Relaxed crystal structures

Rb3Mn2P2Cl (I4mm), relaxed in r2SCAN+rVV10:
{"group": "I4mm", "cell": {"a": 4.295, "c": 24.585}, "sites": [["Mn", "4b", 0, 0.5, 0], ["P", "2a", 0, 0, 0.0541], ["P", "2a", 0, 0, 0.4484], ["Rb", "2a", 0, 0, 0.6114], ["Rb", "2a", 0, 0, 0.2172], ["Rb", "2a", 0, 0, 0.8816], ["Cl", "2a", 0, 0, 0.7471]]}

Rb4Mn7As6 (C2), relaxed in r2SCAN+rVV10:
{"group": "C2", "cell": {"a": 6.12, "b": 22.115, "c": 6.12, "beta": 88.88}, "sites": [["Mn", "2a", 0, 0.934, 0], ["Mn", "2a", 0, 0.4317, 0], ["Mn", "2b", 0, 0.9316, 0.5], ["Mn", "2b", 0, 0.4295, 0.5], ["Mn", "2b", 0, 0.5645, 0.5], ["Mn", "2a", 0, 0.5646, 0], ["Mn", "2b", 0, 0.0646, 0.5], ["As", "4c", 0.2547, -0.0046, 0.745], ["As", "4c", 0.2645, 0.1267, 0.2645], ["As", "4c", 0.2485, 0.8679, 0.2467], ["Rb", "4c", 0.2329, 0.1898, 0.7674], ["Rb", "4c", 0.2458, 0.7966, 0.745]]}

Rb3Mn6As5 (P4mm), relaxed in r2SCAN+rVV10:
{"group": "P4mm", "cell": {"a": 4.254, "c": 18.299}, "sites": [["Rb", "1a", 0, 0, 0], ["As", "1b", 0.5, 0.5, 0.1191], ["Mn", "2c", 0.5, 0, 0.1917], ["As", "1a", 0, 0, 0.2774], ["Mn", "2c", 0.5, 0, 0.3593], ["As", "1b", 0.5, 0.5, 0.4366], ["Rb", "1a", 0, 0, 0.5249], ["Rb", "1b", 0.5, 0.5, 0.6567], ["As", "1a", 0, 0, 0.7355], ["Mn", "2c", 0.5, 0, 0.816], ["As", "1b", 0.5, 0.5, 0.8902]]}

Rb3Mn2As2Cl (I4mm), relaxed in r2SCAN+rVV10:
{"group": "I4mm", "cell": {"a": 4.422, "c": 24.512}, "sites": [["Mn", "4b", 0, 0.5, 0], ["As", "2a", 0, 0, 0.0577], ["As", "2a", 0, 0, 0.4441], ["Rb", "2a", 0, 0, 0.6137], ["Rb", "2a", 0, 0, 0.228], ["Rb", "2a", 0, 0, 0.8811], ["Cl", "2a", 0, 0, 0.7473]]}

Rb3Mn2As2Cl (Cmcm), relaxed in r2SCAN+rVV10:
{"group": "Cmcm", "cell": {"a": 6.213, "b": 24.701, "c": 6.213}, "sites": [["Rb", "4c", 0, 0.1163, 0.25], ["Rb", "4c", 0, 0.3835, 0.25], ["Rb", "4c", 0, 0.7194, 0.25], ["Mn", "8e", 0.2503, 0, 0], ["As", "4c", 0, 0.5575, 0.25], ["As", "4c", 0, 0.944, 0.25], ["Cl", "4c", 0, 0.2499, 0.25]]}

RbMn4As3 (R3m), relaxed in r2SCAN+rVV10:
{"group": "R3m", "cell": {"a": 4.193, "c": 35.833}, "sites": [["As", "3a", 0, 0, 0], ["As", "3a", 0, 0, 0.5712], ["As", "3a", 0, 0, 0.4278], ["Mn", "3a", 0, 0, 0.0741], ["Mn", "3a", 0, 0, 0.926], ["Mn", "3a", 0, 0, 0.6393], ["Mn", "3a", 0, 0, 0.3597], ["Rb", "3a", 0, 0, 0.8298]]}

Rb3Mn2O4 (C2), relaxed in r2SCAN+rVV10:
{"group": "C2", "cell": {"a": 10.468, "b": 6.493, "c": 10.544, "beta": 110.7}, "sites": [["Mn", "2a", 0, 0, 0], ["Mn", "2b", 0, 0.0997, 0.5], ["Mn", "4c", -0.0122, 0.045, 0.2462], ["O", "4c", 0.9076, 0.1826, 0.8618], ["O", "4c", 0.0522, 0.8188, 0.8849], ["O", "4c", 0.0502, 0.2764, 0.6546], ["O", "4c", 0.9021, 0.9212, 0.5707], ["Rb", "4c", 0.3292, 0.1248, 0.3662], ["Rb", "4c", 0.3365, 0.9373, 1.0458], ["Rb", "4c", 0.3466, 1.0756, 0.7018]]}

Rb2Mn3S4 (Cm), relaxed in r2SCAN:
{"group": "Cm", "cell": {"a": 14.507, "b": 3.962, "c": 7.886, "beta": 105.7}, "sites": [["Mn", "2a", 0, 0, 0.5], ["Mn", "2a", 0.0149, 0.5, 0.225], ["Mn", "2a", 0.0124, 0.5, 0.7885], ["S", "2a", 0.1247, 0.5, 0.0601], ["S", "2a", 0.1003, 0.5, 0.5508], ["S", "2a", 0.9147, 0, 0.2045], ["S", "2a", 0.9112, 0, 0.706], ["Rb", "2a", 0.2587, 0, 0.3727], ["Rb", "2a", 0.2604, 0, 0.8846]]}

Rb2Mn3Se4 (Cm), relaxed in r2SCAN:
{"group": "Cm", "cell": {"a": 15.067, "b": 4.139, "c": 8.24, "beta": 105.81}, "sites": [["Mn", "2a", 0, 0, 0.5], ["Mn", "2a", 0.0157, 0.5, 0.2272], ["Mn", "2a", 0.0125, 0.5, 0.7867], ["Se", "2a", 0.1275, 0.5, 0.0611], ["Se", "2a", 0.1045, 0.5, 0.5532], ["Se", "2a", 0.9123, 0, 0.201], ["Se", "2a", 0.908, 0, 0.7061], ["Rb", "2a", 0.2596, 0, 0.3718], ["Rb", "2a", 0.2601, 0, 0.8848]]}

Rb2Mn3S4 (P1), relaxed in r2SCAN+rVV10:
{"group": "P1", "cell": {"a": 7.934, "b": 8.884, "c": 7.374, "alpha": 96.95, "beta": 105.58, "gamma": 116.57}, "sites": [["Mn", "1a", 0.63, 0.26, 0], ["Mn", "1a", 0.3853, 0.7709, -0.0005], ["Mn", "1a", 0.2389, 0.0203, 0.0211], ["Mn", "1a", 0.7909, 0.0206, 0.0172], ["Mn", "1a", 0.5141, 0.5198, 0.0139], ["Mn", "1a", 0.0118, 0.5173, 0.0108], ["S", "1a", 0.0977, 0.0769, 0.2433], ["S", "1a", 0.584, 0.0659, 0.2021], ["S", "1a", 0.3469, 0.589, 0.21], ["S", "1a", 0.8275, 0.5472, 0.2106], ["S", "1a", 0.3157, 0.2182, 0.8178], ["S", "1a", 0.8057, 0.2162, 0.8096], ["S", "1a", 0.0668, 0.7207, 0.8136], ["S", "1a", 0.56, 0.7204, 0.8128], ["Rb", "1a", 0.5703, 0.3967, 0.5127], ["Rb", "1a", 0.0782, 0.392, 0.5135], ["Rb", "1a", 0.3169, 0.8916, 0.5077], ["Rb", "1a", 0.83, 0.8935, 0.5137]]}
